Relaxed structures: Cs2PoI6

Biaxial strain was applied to Cs2PoI6 in the (001) plane. Positive strain is tensile. The atoms and the rest of the lattice relaxed, so that the only stress is the imposed one.

Cs2PoI6 (I4/m), relaxed in r2SCAN:
{"group": "I4/m", "cell": {"a": 8.458, "c": 12.09}, "sites": [["Cs", "4d", 0, 0.5, 0.25], ["I", "4e", 0, 0, 0.2492], ["I", "8h", 0.2328, 0.7351, 0.5], ["Po", "2a", 0, 0, 0]]}

Cs2PoI6 (I4/m), +1.5% biaxial strain in the (001) plane, relaxed in r2SCAN:
{"group": "I4/m", "cell": {"a": 8.6, "c": 11.837}, "sites": [["Cs", "4d", 0, 0.5, 0.25], ["I", "4e", 0, 0, 0.2541], ["I", "8h", 0.2474, 0.2484, 0], ["Po", "2a", 0, 0, 0]]}

Cs2PoI6 (I4/m), +1.5% biaxial strain in the (001) plane, relaxed in PBEsol:
{"group": "I4/m", "cell": {"a": 8.375, "c": 11.577}, "sites": [["Cs", "4d", 0, 0.5, 0.25], ["I", "4e", 0, 0, 0.2579], ["I", "8h", 0.247, 0.7523, 0.5], ["Po", "2a", 0, 0, 0]]}

Cs2PoI6 (I4/m), +3% biaxial strain in the (001) plane, relaxed in r2SCAN:
{"group": "I4/mmm", "cell": {"a": 8.727, "c": 11.637}, "sites": [["Cs", "4d", 0, 0.5, 0.25], ["I", "4e", 0, 0, 0.2583], ["I", "8h", 0.2447, 0.2447, 0], ["Po", "2a", 0, 0, 0]]}

Cs2PoI6 (I4/m), +3% biaxial strain in the (001) plane, relaxed in PBEsol:
{"group": "I4/mmm", "cell": {"a": 8.498, "c": 11.372}, "sites": [["Cs", "4d", 0, 0.5, 0.25], ["I", "4e", 0, 0, 0.2624], ["I", "8h", 0.2493, 0.2493, 0], ["Po", "2a", 0, 0, 0]]}

Cs2PoI6 (I4/m), +4.5% biaxial strain in the (001) plane, relaxed in r2SCAN:
{"group": "I4/mmm", "cell": {"a": 8.854, "c": 11.416}, "sites": [["Cs", "4d", 0, 0.5, 0.25], ["I", "4e", 0, 0, 0.2632], ["I", "8h", 0.2414, 0.2414, 0], ["Po", "2a", 0, 0, 0]]}

Cs2PoI6 (I4/m), +4.5% biaxial strain in the (001) plane, relaxed in PBEsol:
{"group": "I4/mmm", "cell": {"a": 8.622, "c": 11.143}, "sites": [["Cs", "4d", 0, 0.5, 0.25], ["I", "4e", 0, 0, 0.2676], ["I", "8h", 0.246, 0.246, 0], ["Po", "2a", 0, 0, 0]]}

Cs2PoI6 (I4/m), +4.5% biaxial strain in the (001) plane, other dimensions held, relaxed in r2SCAN:
{"group": "I4/m", "cell": {"a": 8.854, "c": 12.035}, "sites": [["Cs", "4d", 0, 0.5, 0.25], ["I", "4e", 0, 0, 0.2508], ["I", "8h", 0.227, 0.2557, 0], ["Po", "2a", 0, 0, 0]]}

Cs2PoI6 (I4/m), +4.5% biaxial strain in the (001) plane, other dimensions held, relaxed in PBEsol:
{"group": "I4/m", "cell": {"a": 8.622, "c": 11.815}, "sites": [["Cs", "4d", 0, 0.5, 0.25], ["I", "4e", 0, 0, 0.2538], ["I", "8h", 0.2297, 0.2622, 0], ["Po", "2a", 0, 0, 0]]}
